Relaxed point defects in Cu2MgSiTe3S (Cm)

Each is one defect in a periodic cell, named by the atoms that it adds and removes. Nearby atoms may have rearranged, and its site needn't be the most stable one. Unless it was free, the lattice is the bulk crystal's, which may come from another functional.

Cu in place of one Te atom (Cu13Mg6S6Si6Te17, charge -4, atomic moments summing to 0.6 μB), loosely relaxed in r2SCAN+rVV10:
48
Lattice="4.0777 8.3899 -5.6491 4.3084 8.3899 5.6504 8.3861 -8.3899 0.0013" pbc="T T T"
S 12.392 0.017 -4.448
S 7.875 4.196 -4.27
Mg 6.621 8.455 -3.782
Mg 10.223 4.444 -3.525
Si 10.645 0.023 -3.146
Si 6.265 4.063 -2.758
Te 10.463 2.095 -1.719
Te 2.081 1.978 -1.571
Te 6.233 6.411 -1.635
Te 10.507 6.457 -1.628
Te 6.414 10.414 -1.621
Te 10.451 -1.955 -1.544
Te 14.751 6.15 -1.452
Te 10.554 10.381 -1.459
Te 6.09 1.66 -1.203
Te 6.095 -2.07 -0.316
Cu 12.601 2.185 -0.275
Cu 8.338 6.487 -0.171
Cu 8.339 -6.484 -0.1
Cu 8.419 1.785 -0.118
Cu 4.214 6.082 -0.078
Cu 12.54 6.083 -0.113
Cu 8.429 10.186 0.002
Cu 12.598 10.778 0.033
Cu 8.458 14.838 0.015
Cu 8.586 -1.727 0.213
Cu 3.952 2.055 0.258
Cu 3.624 -2.076 0.495
Cu 4.935 -0.046 0.817
S 12.48 4.083 1.019
Te 8.613 4.17 0.958
Te 4.406 8.405 1.149
Te 8.856 -4.18 1.155
S 4.134 4.148 1.22
Te 12.788 8.379 1.15
Te 8.561 12.518 1.198
S 8.37 8.273 1.318
S 8.649 0.144 1.478
Si 10.784 4.748 2.33
Si 6.561 0.11 2.37
Mg 14.47 4.209 2.418
Mg 6.287 4.099 2.455
Si 6.566 8.369 2.538
Si 2.472 4.142 2.647
Mg 10.449 7.611 2.844
Mg 10.596 0.249 2.884
Te 6.413 6.364 4.068
Te 10.612 2.676 4.175

Cu in place of one Mg atom (Cu13Mg5S6Si6Te18, charge -1), loosely relaxed in r2SCAN+rVV10:
48
Lattice="4.0777 8.3899 -5.6491 4.3084 8.3899 5.6504 8.3861 -8.3899 0.0013" pbc="T T T"
S 8.11 4.199 -4.352
S 12.469 -0.009 -4.282
Mg 10.253 4.196 -3.105
Si 10.701 -0.002 -3.024
Si 6.388 4.253 -2.986
Cu 6.028 8.389 -3.027
Te 2.097 1.988 -1.46
Te 10.499 1.974 -1.452
Te 6.282 2.236 -1.45
Te 6.268 6.284 -1.504
Te 10.475 10.373 -1.455
Te 6.279 10.493 -1.504
Te 6.278 -2.191 -1.448
Te 10.497 -1.977 -1.447
Te 14.684 6.14 -1.444
Te 10.48 6.421 -1.449
Cu 8.383 -6.553 0.031
Cu 4.177 -2.269 0.036
Cu 8.377 -1.893 0.008
Cu 8.374 1.875 -0.008
Cu 4.185 2.249 0.033
Cu 12.606 2.311 -0.001
Cu 4.21 6.061 0.002
Cu 12.563 6.088 0.004
Cu 8.335 6.496 -0.017
Cu 8.338 10.278 -0.012
Cu 12.56 10.695 0.016
Cu 8.38 14.925 0.029
Te 8.638 -4.202 1.168
Te 8.638 4.195 1.157
Te 4.434 8.39 1.178
Te 12.89 8.395 1.175
Te 8.637 12.593 1.156
Te 4.29 -0.003 1.262
S 8.193 -0.004 1.291
S 4.032 4.171 1.285
S 12.427 4.198 1.291
S 8.238 8.384 1.288
Mg 6.169 4.199 2.522
Mg 14.573 4.203 2.532
Mg 10.398 8.415 2.521
Si 6.436 0.005 2.615
Mg 10.339 -0.018 2.552
Si 10.707 4.206 2.647
Si 6.516 8.394 2.641
Si 2.323 4.132 2.661
Te 10.607 2.216 4.21
Te 6.407 6.408 4.191

Cu in place of one Si atom (Cu13Mg6S6Si5Te18, charge -3), loosely relaxed in r2SCAN+rVV10:
48
Lattice="4.0777 8.3899 -5.6491 4.3084 8.3899 5.6504 8.3861 -8.3899 0.0013" pbc="T T T"
S 12.465 -0.006 -4.518
S 8.123 4.162 -4.367
Cu 10.779 0.011 -3.053
Mg 5.953 8.406 -3.11
Mg 10.238 4.038 -3.018
Si 6.4 4.187 -3.022
Te 2.158 2.027 -1.57
Te 6.312 2.203 -1.454
Te 14.652 6.203 -1.472
Te 10.48 6.371 -1.522
Te 10.493 10.379 -1.495
Te 6.309 -2.201 -1.416
Te 10.504 -1.958 -1.417
Te 10.511 1.944 -1.389
Te 6.275 6.163 -1.45
Te 6.272 10.617 -1.415
Cu 8.463 -6.518 -0.088
Cu 8.407 14.897 -0.084
Cu 4.181 -2.339 -0.002
Cu 8.441 -1.928 0.049
Cu 8.419 1.903 0.021
Cu 4.19 2.273 -0.019
Cu 4.137 6.004 0.012
Cu 12.52 6.185 0.03
Cu 8.397 6.501 -0.041
Cu 8.397 10.287 -0.019
Cu 12.569 10.615 0.027
Cu 12.526 2.381 0.056
Te 4.492 8.379 1.116
Te 8.652 12.607 1.131
Te 8.592 -4.253 1.183
Te 4.387 -0.012 1.183
Te 8.638 4.233 1.189
Te 12.848 8.401 1.242
S 8.189 -0.001 1.276
S 4.019 4.131 1.311
S 12.443 4.27 1.322
S 8.281 8.387 1.251
Mg 10.378 0.009 2.444
Mg 6.168 4.186 2.494
Mg 10.452 8.377 2.462
Si 6.483 -0.011 2.624
Si 2.28 4.188 2.644
Mg 14.584 4.351 2.589
Si 6.553 8.395 2.595
Si 10.72 4.219 2.66
Te 6.451 6.393 4.124
Te 10.615 2.2 4.182

Cu in place of one Si atom (Cu13Mg6S6Si5Te18, charge -2, atomic moments summing to 0.8 μB), loosely relaxed in r2SCAN+rVV10:
48
Lattice="4.0777 8.3899 -5.6491 4.3084 8.3899 5.6504 8.3861 -8.3899 0.0013" pbc="T T T"
S 12.484 0.03 -4.504
S 8.123 4.156 -4.368
Cu 10.767 -0.036 -3.089
Mg 5.999 8.403 -3.108
Mg 10.24 4.021 -3.042
Si 6.404 4.188 -3.018
Te 2.166 2.049 -1.565
Te 6.301 2.203 -1.457
Te 14.66 6.201 -1.462
Te 10.482 6.352 -1.51
Te 10.479 10.375 -1.493
Te 6.294 -2.213 -1.432
Te 10.489 -1.912 -1.374
Te 10.49 1.877 -1.382
Te 6.277 6.162 -1.444
Te 6.275 10.624 -1.42
Cu 8.465 -6.499 -0.105
Cu 8.422 14.92 -0.071
Cu 4.178 -2.343 0.002
Cu 8.404 -1.922 0.044
Cu 8.398 1.887 0.02
Cu 4.19 2.278 -0.003
Cu 12.518 2.364 0.036
Cu 4.142 6.024 0.023
Cu 12.528 6.173 0.032
Cu 8.398 6.497 -0.034
Cu 8.39 10.295 -0.007
Cu 12.565 10.625 0.005
Te 4.502 8.385 1.135
Te 8.653 12.621 1.136
Te 8.598 -4.242 1.177
Te 4.404 -0.018 1.17
Te 8.648 4.21 1.164
S 8.28 8.387 1.248
Te 12.828 8.412 1.232
S 8.182 -0.009 1.291
S 4.018 4.148 1.31
S 12.451 4.252 1.304
Mg 10.379 0.004 2.455
Mg 6.17 4.181 2.491
Mg 10.438 8.375 2.471
Si 6.476 -0.023 2.636
Si 2.286 4.194 2.648
Mg 14.594 4.378 2.575
Si 6.565 8.412 2.601
Si 10.727 4.206 2.651
Te 6.457 6.404 4.123
Te 10.614 2.2 4.179

Mg in place of one S atom (Cu12Mg7S5Si6Te18, charge +2), relaxed in r2SCAN+rVV10:
48
Lattice="4.0777 8.3899 -5.6491 4.3084 8.3899 5.6504 8.3861 -8.3899 0.0013" pbc="T T T"
S 8.102 4.211 -4.337
Mg 5.794 8.363 -3.117
Si 6.374 4.196 -3.001
Mg 10.208 4.21 -3.022
Si 10.948 0.028 -2.939
Te 6.298 -2.13 -1.511
Te 6.313 2.146 -1.536
Te 6.233 6.17 -1.456
Te 14.566 6.168 -1.528
Te 6.224 10.586 -1.478
Te 10.486 -1.924 -1.364
Te 2.231 1.905 -1.381
Te 10.49 1.997 -1.389
Te 10.504 6.422 -1.367
Te 10.461 10.36 -1.343
Cu 8.406 -5.892 -0.518
Cu 8.429 14.292 -0.461
Cu 8.335 -1.793 -0.003
Cu 8.34 1.885 -0.015
Cu 4.162 6.054 0.047
Cu 8.337 6.496 -0.014
Mg 16.155 8.392 0.039
Cu 8.29 10.236 -0.012
Cu 4.302 -2.281 0.081
Cu 4.337 2.241 0.074
Cu 12.547 2.345 0.053
Cu 12.557 6.114 0.126
Cu 12.52 10.668 0.143
Te 8.603 4.197 1.132
Te 8.6 -4.085 1.183
Te 4.444 8.4 1.176
Te 13.13 8.395 1.206
Te 4.352 -0.011 1.285
S 8.097 0.046 1.302
S 4.093 4.155 1.277
S 12.45 4.204 1.34
S 8.203 8.362 1.273
Te 8.526 12.5 1.254
Mg 10.444 8.394 2.337
Mg 10.29 0.013 2.391
Si 2.362 4.126 2.573
Mg 6.195 4.124 2.583
Si 10.684 4.272 2.595
Si 6.506 8.357 2.618
Si 6.44 0.008 2.727
Mg 14.495 4.222 2.716
Te 10.44 2.24 4.132
Te 6.551 6.381 4.222

Mg in place of one S atom (Cu12Mg7S5Si6Te18, charge +1, atomic moments summing to 0.5 μB), relaxed in r2SCAN+rVV10:
48
Lattice="4.0777 8.3899 -5.6491 4.3084 8.3899 5.6504 8.3861 -8.3899 0.0013" pbc="T T T"
S 8.105 4.213 -4.341
Mg 5.614 8.366 -3.241
Si 6.366 4.209 -3.007
Mg 10.177 4.169 -2.977
Si 10.946 -0.001 -2.805
Te 6.304 -2.118 -1.509
Te 2.288 1.97 -1.502
Te 6.317 2.163 -1.531
Te 6.217 6.214 -1.502
Te 14.613 6.152 -1.528
Te 6.231 10.532 -1.502
Te 10.507 6.42 -1.378
Te 10.492 10.368 -1.356
Te 10.439 -1.989 -1.291
Te 10.446 1.991 -1.302
Cu 8.48 -5.958 -0.512
Cu 8.489 14.378 -0.452
Cu 8.321 6.506 -0.057
Cu 12.572 2.343 0.046
Cu 4.18 6.036 0.044
Cu 8.311 10.253 -0.03
Cu 4.3 -2.274 0.08
Cu 8.301 -1.861 0.079
Cu 8.301 1.884 0.055
Cu 4.322 2.229 0.067
Cu 12.586 6.149 0.099
Mg 16.178 8.41 0.146
Cu 12.575 10.664 0.127
Te 8.575 4.223 1.132
Te 8.553 -4.17 1.225
Te 4.455 8.391 1.175
S 8.238 8.369 1.245
Te 13.155 8.403 1.241
Te 8.541 12.538 1.217
Te 4.321 -0.009 1.295
S 8.096 0.02 1.328
S 4.055 4.135 1.279
S 12.425 4.226 1.308
Mg 10.474 8.41 2.343
Mg 10.303 0.012 2.422
Si 2.322 4.104 2.589
Mg 6.16 4.124 2.563
Si 10.663 4.293 2.583
Mg 14.484 4.265 2.649
Si 6.54 8.369 2.591
Si 6.417 0.007 2.721
Te 10.501 2.266 4.122
Te 6.595 6.374 4.145

Mg in place of one Te atom (Cu12Mg7S6Si6Te17, charge +2), relaxed in r2SCAN+rVV10:
48
Lattice="4.0777 8.3899 -5.6491 4.3084 8.3899 5.6504 8.3861 -8.3899 0.0013" pbc="T T T"
S 12.228 0.009 -4.272
S 8.112 4.031 -4.292
Si 10.399 0.013 -3.106
Mg 10.318 4.189 -3.116
Si 6.343 4.172 -2.996
Mg 4.741 8.369 -1.962
Te 6.476 6.216 -1.566
Te 10.494 6.455 -1.599
Te 10.452 10.323 -1.604
Te 6.451 10.529 -1.584
Te 10.532 -1.96 -1.506
Te 10.49 1.958 -1.472
Te 6.418 -2.188 -1.42
Te 2.087 1.991 -1.372
Te 6.354 2.125 -1.386
Te 14.748 6.153 -1.421
Cu 4.278 -2.831 -0.24
Cu 4.189 2.731 -0.236
Cu 12.701 2.258 -0.113
Cu 12.555 5.999 -0.103
Cu 4.346 6.152 -0.111
Cu 12.519 10.696 -0.13
Cu 8.508 6.509 -0.003
Cu 8.451 10.241 -0.028
Cu 8.351 -6.503 0.121
Cu 8.504 -1.866 0.053
Cu 8.448 1.918 0.08
Cu 8.371 14.913 0.123
Mg 4.51 -0.064 0.336
Te 12.733 8.354 1.009
Te 8.655 12.551 1.13
Te 8.711 -4.173 1.164
S 12.445 4.144 1.235
Te 8.666 4.244 1.189
Te 4.491 8.405 1.227
S 8.318 0.011 1.279
S 4.15 4.332 1.325
S 8.279 8.384 1.253
Si 6.384 -0.005 2.342
Mg 14.586 4.196 2.498
Mg 10.399 8.372 2.477
Mg 10.357 -0.009 2.612
Si 2.372 4.21 2.629
Si 10.747 4.163 2.614
Si 6.621 8.44 2.639
Mg 6.272 4.298 2.67
Te 10.648 2.231 4.23
Te 6.505 6.588 4.419

Mg in place of one Te atom (Cu12Mg7S6Si6Te17, charge -2), relaxed in r2SCAN+rVV10:
48
Lattice="4.0777 8.3899 -5.6491 4.3084 8.3899 5.6504 8.3861 -8.3899 0.0013" pbc="T T T"
S 4.043 8.166 -4.522
S 8.057 4.218 -4.304
Mg 5.99 8.336 -3.071
Si 10.83 -0.057 -3.009
Si 6.349 4.244 -2.955
Mg 10.093 3.854 -2.873
Te 10.359 -2.18 -1.562
Te 2.201 1.795 -1.606
Te 14.66 6.153 -1.459
Te 10.486 6.291 -1.541
Te 10.534 10.32 -1.521
Te 6.291 10.546 -1.351
Te 6.279 -2.257 -1.325
Te 6.423 2.316 -1.321
Te 6.27 6.221 -1.311
Mg 10.932 1.649 -1.077
Cu 8.867 2.951 -0.813
Cu 8.483 14.724 -0.173
Cu 8.53 -6.671 -0.088
Cu 4.02 6.065 -0.064
Cu 4.102 -2.32 0.029
Cu 4.173 2.305 -0.027
Cu 12.537 6.211 -0.014
Cu 8.503 6.49 0.039
Cu 8.49 10.167 0.005
Cu 8.378 -2.087 0.122
Cu 12.574 10.709 0.077
Cu 12.982 2.422 0.521
Te 12.059 0.115 0.901
S 8.039 -0.098 1.23
Te 4.313 0.012 1.184
Te 12.955 8.43 1.242
Te 8.643 12.522 1.163
Te 8.528 -4.417 1.274
S 3.935 4.185 1.298
Te 8.614 4.232 1.304
S 12.381 4.361 1.342
S 8.712 8.343 1.337
Si 6.627 8.247 2.196
Mg 14.57 4.024 2.524
Mg 6.072 4.157 2.549
Si 6.414 -0.095 2.614
Mg 9.993 0.035 2.622
Si 2.24 4.152 2.672
Si 10.69 4.207 2.727
Mg 10.653 8.41 2.748
Te 6.498 6.36 4.056
Te 10.633 2.204 4.278

Mg in place of one Te atom (Cu12Mg7S6Si6Te17, charge +1, atomic moments summing to 0.4 μB), relaxed in r2SCAN+rVV10:
48
Lattice="4.0777 8.3899 -5.6491 4.3084 8.3899 5.6504 8.3861 -8.3899 0.0013" pbc="T T T"
S 12.24 -0.002 -4.278
S 8.159 4.153 -4.316
Si 10.41 0.007 -3.11
Mg 10.332 4.218 -3.1
Si 6.406 4.202 -2.999
Mg 4.749 8.385 -1.965
Te 6.489 6.245 -1.554
Te 6.491 10.532 -1.61
Te 10.502 -1.965 -1.509
Te 10.491 1.957 -1.483
Te 10.543 6.431 -1.512
Te 10.517 10.346 -1.537
Te 6.361 -2.18 -1.438
Te 2.052 1.986 -1.444
Te 6.333 2.174 -1.397
Te 14.739 6.147 -1.438
Cu 4.182 -2.679 -0.265
Cu 12.727 2.244 -0.161
Cu 4.145 2.612 -0.23
Cu 12.598 5.999 -0.051
Cu 4.328 6.138 -0.137
Cu 12.571 10.748 -0.066
Cu 8.444 -1.872 0.036
Cu 8.509 6.492 0.027
Cu 8.478 10.267 -0.003
Cu 8.356 -6.525 0.092
Cu 8.43 1.893 0.065
Cu 8.365 14.906 0.107
Mg 4.504 -0.026 0.596
Te 12.729 8.376 1.039
Te 8.693 -4.189 1.148
S 12.468 4.114 1.22
Te 8.682 4.212 1.187
Te 4.475 8.404 1.186
Te 8.682 12.571 1.154
S 8.34 -0.004 1.298
S 4.116 4.287 1.264
S 8.271 8.389 1.252
Si 6.444 -0.017 2.456
Mg 14.597 4.186 2.481
Mg 10.371 8.402 2.517
Mg 10.378 -0.004 2.601
Si 2.367 4.208 2.6
Mg 6.238 4.218 2.582
Si 10.774 4.168 2.614
Si 6.593 8.413 2.619
Te 10.647 2.227 4.223
Te 6.396 6.477 4.257

Mg in place of one Cu atom (Cu11Mg7S6Si6Te18, charge +1), loosely relaxed in r2SCAN+rVV10:
48
Lattice="4.0777 8.3899 -5.6491 4.3084 8.3899 5.6504 8.3861 -8.3899 0.0013" pbc="T T T"
S 8.124 4.195 -4.367
S 12.357 -0.13 -4.259
Mg 10.215 4.216 -3.068
Si 10.575 -0.017 -2.962
Si 6.409 4.184 -3.013
Mg 6.15 8.341 -3.028
Te 2.246 2.022 -1.561
Te 6.284 -2.208 -1.469
Te 6.325 2.192 -1.474
Te 14.691 6.189 -1.458
Te 10.473 10.38 -1.453
Te 10.482 -2 -1.433
Te 10.492 1.979 -1.446
Te 6.287 6.13 -1.421
Te 10.5 6.432 -1.45
Te 6.29 10.607 -1.447
Mg 8.392 -6.544 -0.038
Cu 4.183 -2.32 -0.006
Cu 8.361 -1.844 -0.032
Cu 8.385 1.897 0.004
Cu 4.258 2.301 0.039
Cu 12.57 2.309 -0.001
Cu 4.171 6.076 0.02
Cu 12.58 6.08 -0.008
Cu 8.388 6.505 -0.018
Cu 8.368 10.264 -0.004
Cu 12.534 10.688 0.039
Cu 8.399 14.86 -0.03
Te 8.643 4.216 1.134
Te 4.469 8.398 1.141
Te 8.669 12.576 1.136
Te 8.632 -4.102 1.222
Te 4.454 -0.011 1.161
Te 12.867 8.384 1.153
S 8.226 0.012 1.268
S 4.047 4.187 1.284
S 12.431 4.195 1.261
S 8.25 8.378 1.256
Mg 10.376 -0.051 2.459
Mg 6.194 4.196 2.526
Mg 14.582 4.26 2.456
Mg 10.387 8.388 2.503
Si 6.527 0.014 2.635
Si 10.71 4.24 2.589
Si 6.544 8.368 2.597
Si 2.361 4.194 2.659
Te 10.48 2.212 4.087
Te 6.424 6.42 4.182

Si in place of one S atom (Cu12Mg6S5Si7Te18, charge -2), relaxed in r2SCAN+rVV10:
48
Lattice="4.0777 8.3899 -5.6491 4.3084 8.3899 5.6504 8.3861 -8.3899 0.0013" pbc="T T T"
Si 12.382 -0.009 -4.648
S 8.133 4.163 -4.353
Si 10.75 0.007 -3.109
Mg 10.254 4.134 -3.075
Mg 5.956 8.435 -3.069
Si 6.416 4.183 -2.995
Te 2.168 2.053 -1.587
Te 10.458 -1.981 -1.489
Te 10.51 6.412 -1.488
Te 10.545 10.393 -1.505
Te 6.281 -2.216 -1.42
Te 10.47 1.949 -1.43
Te 6.285 2.205 -1.419
Te 6.281 6.162 -1.439
Te 14.727 6.162 -1.418
Te 6.33 10.64 -1.385
Cu 8.387 6.507 -0.06
Cu 8.529 -6.408 -0.022
Cu 4.175 -2.322 0.031
Cu 8.404 -1.848 0.012
Cu 8.374 1.895 0.017
Cu 4.164 2.272 0.027
Cu 12.556 2.323 0.005
Cu 4.135 6.044 -0.025
Cu 12.584 6.146 0.02
Cu 8.467 10.205 -0.019
Cu 12.642 10.641 0.002
Cu 8.44 14.763 -0.002
Te 8.619 4.231 1.125
Te 4.441 8.374 1.142
Te 8.705 12.506 1.136
Te 8.588 -4.149 1.161
Te 4.408 -0.007 1.213
S 8.278 0.018 1.301
S 3.972 4.173 1.287
S 12.388 4.219 1.276
S 8.235 8.349 1.263
Te 12.742 8.4 1.266
Mg 14.579 4.282 2.423
Mg 6.147 4.196 2.451
Si 6.531 0.005 2.605
Mg 10.405 0.008 2.6
Si 10.665 4.192 2.643
Si 6.516 8.385 2.618
Mg 10.325 8.382 2.573
Si 2.253 4.2 2.657
Te 6.452 6.374 4.127
Te 10.709 2.228 4.231

Si in place of one Te atom (Cu12Mg6S6Si7Te17, charge -2), relaxed in r2SCAN+rVV10:
48
Lattice="4.0777 8.3899 -5.6491 4.3084 8.3899 5.6504 8.3861 -8.3899 0.0013" pbc="T T T"
S 12.353 -0.017 -4.38
S 8.104 4.186 -4.408
Mg 6.423 8.35 -3.519
Mg 10.245 4.246 -3.166
Si 10.621 -0.003 -3.053
Si 6.44 4.187 -2.969
Te 6.314 10.489 -1.578
Te 10.454 -1.985 -1.486
Te 2.119 1.965 -1.463
Te 10.479 1.997 -1.518
Te 6.285 6.279 -1.541
Te 10.501 6.44 -1.52
Te 10.483 10.331 -1.523
Te 14.692 6.136 -1.436
Te 6.113 -2.145 -1.262
Te 6.202 2.271 -1.302
Cu 12.609 2.244 -0.096
Cu 4.188 6.068 -0.057
Cu 8.374 -6.522 -0.022
Cu 8.329 -1.839 -0.024
Cu 8.39 1.878 -0.007
Cu 12.548 6.078 -0.022
Cu 8.373 6.503 -0.046
Cu 8.371 10.264 -0.048
Cu 12.546 10.666 -0.03
Cu 8.408 14.86 0.007
Cu 4.082 2.093 0.297
Cu 3.991 -2.083 0.375
Si 4.677 -0.002 0.921
Te 8.656 -4.18 1.13
S 12.499 4.134 1.19
Te 8.686 4.215 1.157
Te 4.442 8.374 1.158
Te 12.788 8.381 1.195
Te 8.653 12.556 1.181
S 8.345 0.012 1.323
S 4.027 4.187 1.263
S 8.263 8.387 1.293
Si 6.413 -0.007 2.433
Mg 6.203 4.152 2.49
Mg 14.575 4.172 2.505
Mg 10.414 0.013 2.609
Si 2.327 4.168 2.633
Si 10.809 4.315 2.633
Si 6.53 8.376 2.631
Mg 10.341 8.437 2.706
Te 10.61 2.27 4.188
Te 6.418 6.378 4.17

Si in place of one Cu atom (Cu11Mg6S6Si7Te18, charge +3), loosely relaxed in r2SCAN+rVV10:
48
Lattice="4.0777 8.3899 -5.6491 4.3084 8.3899 5.6504 8.3861 -8.3899 0.0013" pbc="T T T"
S 12.366 0.097 -4.47
S 8.064 4.184 -4.367
Mg 10.117 4.243 -3.06
Mg 6.186 8.33 -3.109
Si 10.525 0.092 -2.99
Si 6.361 4.199 -3.001
Te 6.285 -2.226 -1.45
Te 10.558 -1.911 -1.462
Te 6.258 2.196 -1.47
Te 14.658 6.098 -1.464
Te 10.527 10.378 -1.47
Te 6.315 10.538 -1.452
Te 2.176 2.008 -1.448
Te 10.468 2.038 -1.439
Te 6.295 6.153 -1.418
Te 10.512 6.42 -1.424
Si 8.386 -6.422 -0.096
Cu 8.394 -1.86 -0.085
Cu 8.396 14.95 -0.061
Cu 4.183 -2.341 0.007
Cu 8.336 1.862 -0.003
Cu 12.581 2.301 -0.039
Cu 12.577 6.022 0.015
Cu 4.2 6.087 0.041
Cu 8.385 6.523 0.026
Cu 8.416 10.296 -0.012
Cu 4.233 2.265 0.086
Cu 12.533 10.66 0.087
Te 8.68 4.175 1.143
Te 12.844 8.348 1.138
Te 8.62 12.63 1.139
Te 8.613 -4.19 1.179
Te 4.507 -0.046 1.156
Te 4.444 8.417 1.153
S 8.26 -0.031 1.271
S 12.468 4.145 1.279
S 4.062 4.182 1.264
S 8.225 8.425 1.29
Mg 10.393 -0.129 2.485
Mg 6.213 4.185 2.507
Mg 14.578 4.328 2.497
Mg 10.373 8.377 2.522
Si 6.556 -0.012 2.649
Si 10.754 4.258 2.587
Si 6.5 8.319 2.594
Si 2.425 4.105 2.667
Te 10.521 2.196 4.184
Te 6.436 6.397 4.189

Si in place of one Mg atom (Cu24Mg11S12Si13Te36, charge +2), relaxed in r2SCAN+rVV10:
96
Lattice="-12.6945 0 -5.6517 0.2307 -8.3899 11.2995 0.2307 8.3899 11.2995" pbc="T T T"
S -12.591 0.003 -4.281
Si -10.672 0.004 -3.016
Te -10.479 -2.119 -1.504
Te -10.483 2.129 -1.505
Cu -12.567 -2.274 0.005
Cu -8.386 -1.869 -0.017
Cu -8.391 1.871 -0.021
Cu -12.567 2.278 0.008
Te -3.78 -0.002 1.139
Te -12.301 0.002 1.191
S -8.512 0.001 1.285
Mg -10.59 -4.164 2.516
Mg -6.323 0.003 2.482
Mg -10.591 4.176 2.509
Si -10.221 0.005 2.655
Si -1.787 0.004 2.72
Te -10.357 -6.403 4.123
Te -10.359 6.412 4.118
Te -6.146 -2.193 4.185
Te -10.35 -1.98 4.2
Te -1.964 -2.007 4.209
Te -10.35 1.992 4.197
Te -1.962 2.015 4.209
Te -6.147 2.2 4.18
Cu -12.408 -6.562 5.638
Cu -8.283 -6.118 5.607
Cu -8.251 -2.301 5.64
Cu -8.25 2.3 5.636
Cu -8.286 6.121 5.602
Cu -12.406 6.565 5.642
Cu -12.461 -1.869 5.65
Cu -4.076 -1.899 5.675
Cu -4.077 1.904 5.673
Te -12.213 -4.218 6.753
Te -3.784 -4.205 6.81
Te -8.021 0.001 6.821
Te -12.213 4.223 6.753
Te -3.783 4.212 6.806
S -8.393 -4.221 6.875
S -0.013 -4.183 6.905
S -4.226 0.004 6.923
S -8.397 4.224 6.869
S -0.014 4.191 6.9
Mg -6.258 4.177 8.141
Si -10.128 -4.209 8.172
Mg -6.256 -4.168 8.151
Mg -10.464 0.002 8.223
Mg -2.099 0.008 8.189
Si -10.129 4.217 8.169
Si -1.709 -4.189 8.289
Si -5.94 0.007 8.275
Si -1.71 4.204 8.286
Te -1.83 -6.212 9.825
Te -10.244 -2.309 9.836
Te -1.851 -2.209 9.847
Te -6.042 -1.978 9.828
Te -6.044 1.992 9.827
Te -1.854 2.225 9.846
Te -10.248 2.316 9.83
Te -1.828 6.228 9.824
Te -6.044 6.391 9.843
Te -6.04 -6.383 9.852
Cu -3.927 -6.077 11.309
Cu -3.962 -2.315 11.292
Cu -8.152 -1.884 11.264
Cu -8.158 1.892 11.258
Cu 0.231 1.876 11.297
Cu -3.965 2.317 11.293
Cu -3.931 6.073 11.297
Te -7.92 -4.195 12.421
Te -12.092 0.007 12.391
Te -3.677 0.003 12.423
Te -7.922 4.2 12.424
S -8.312 0.005 12.518
S -4.138 -4.19 12.577
S 0.105 0.005 12.599
S -4.14 4.195 12.575
Mg -6.158 0.004 13.75
Mg -1.987 -4.178 13.801
Mg -1.989 4.19 13.798
Si -5.858 -4.209 13.925
Si -10.024 0.006 13.868
Si -1.63 0.009 13.922
Si -5.857 4.218 13.925
Te -5.94 -2.186 15.462
Te -1.757 -1.978 15.475
Te -1.758 1.995 15.478
Te -5.94 2.196 15.461
Cu 0.327 -2.307 16.928
Cu -3.853 -1.883 16.939
Cu -3.858 1.893 16.944
Cu 0.326 2.321 16.925
Te -7.986 0.002 18.143
S -4.129 0.004 18.189
Mg -1.907 0.007 19.384
Si -5.752 0.007 19.637

One Cu vacancy (Cu23Mg12S12Si12Te36, charge -1), relaxed in r2SCAN+rVV10:
95
Lattice="-12.6945 0 -5.6517 0.2307 -8.3899 11.2995 0.2307 8.3899 11.2995" pbc="T T T"
Mg -10.747 0.028 -3.176
Te -10.476 -2.185 -1.479
Te -10.453 2.238 -1.489
Cu -12.576 -2.313 -0.001
Cu -8.387 -1.886 -0.009
Cu -8.367 1.897 -0.029
Cu -12.566 2.316 -0.028
Te -12.299 0.01 1.133
Te -3.912 -0.003 1.161
S -8.525 0.012 1.256
S -0.181 0.008 1.266
Mg -6.381 0.007 2.496
Mg -10.573 4.206 2.499
Mg -10.599 -4.278 2.596
Si -10.235 -0.004 2.618
Si -1.82 -0.04 2.625
Te -6.171 -2.201 4.178
Te -10.371 -1.981 4.184
Te -1.986 -2.007 4.208
Te -10.351 1.99 4.173
Te -1.959 1.978 4.16
Te -6.157 2.22 4.18
Te -10.358 6.402 4.171
Te -10.493 -6.47 4.279
Cu -8.339 -6.068 5.605
Cu -8.275 -2.307 5.636
Cu -12.458 1.885 5.64
Cu -4.057 1.886 5.625
Cu -8.263 2.316 5.643
Cu -8.273 6.092 5.641
Cu -4.09 -1.89 5.653
Cu -12.456 6.506 5.669
Te -12.125 -4.265 6.706
Te -3.818 -4.196 6.798
Te -8.003 0.004 6.798
Te -12.194 4.19 6.803
Te -3.801 4.196 6.79
S -8.4 -4.189 6.922
S -0.032 -4.187 6.945
S -4.225 0.008 6.914
S -8.415 4.203 6.922
S -0.029 4.198 6.914
Mg -2.074 0.013 8.144
Si -10.144 -4.155 8.244
Mg -6.272 -4.199 8.169
Mg -10.473 0.009 8.165
Mg -6.267 4.205 8.155
Si -1.76 -4.214 8.298
Si -5.932 0.009 8.275
Si -10.128 4.207 8.282
Si -1.737 4.219 8.276
Te -6.007 -6.411 9.839
Te -10.23 -2.19 9.839
Te -1.844 -2.184 9.815
Te -6.041 -1.976 9.834
Te -6.05 1.995 9.835
Te -10.251 2.219 9.841
Te -1.852 2.22 9.827
Te -1.846 6.201 9.836
Te -6.046 6.406 9.833
Te -1.699 -6.11 9.908
Cu -3.872 -6.088 11.253
Cu -12.347 -2.3 11.289
Cu -3.943 -2.313 11.282
Cu -8.144 -1.881 11.299
Cu 0.228 -1.919 11.333
Cu -8.158 1.894 11.3
Cu -3.957 2.303 11.294
Cu -3.955 6.084 11.293
Te -7.864 -4.191 12.446
Te -12.079 -0.006 12.466
Te -3.695 -0.002 12.455
Te -7.909 4.202 12.468
S -4.084 -4.204 12.555
S -8.292 0.005 12.575
S 0.081 0 12.57
S -4.109 4.194 12.568
Mg -1.882 -4.224 13.723
Mg -6.161 0.012 13.825
Mg -1.968 4.187 13.821
Si -5.789 -4.183 13.919
Si -1.624 -0.009 13.932
Si -5.825 4.197 13.924
Si -9.998 0.044 13.953
Te -5.922 -2.205 15.493
Te -1.729 -2.021 15.452
Te -1.741 1.975 15.495
Te -5.956 2.223 15.495
Cu -3.819 -1.876 16.938
Cu -3.858 1.884 16.945
Cu 0.343 2.308 16.972
Te -7.763 0.015 18.092
S -3.959 0.001 18.236
Mg -1.832 0.104 19.541
Si -5.694 0.002 19.567
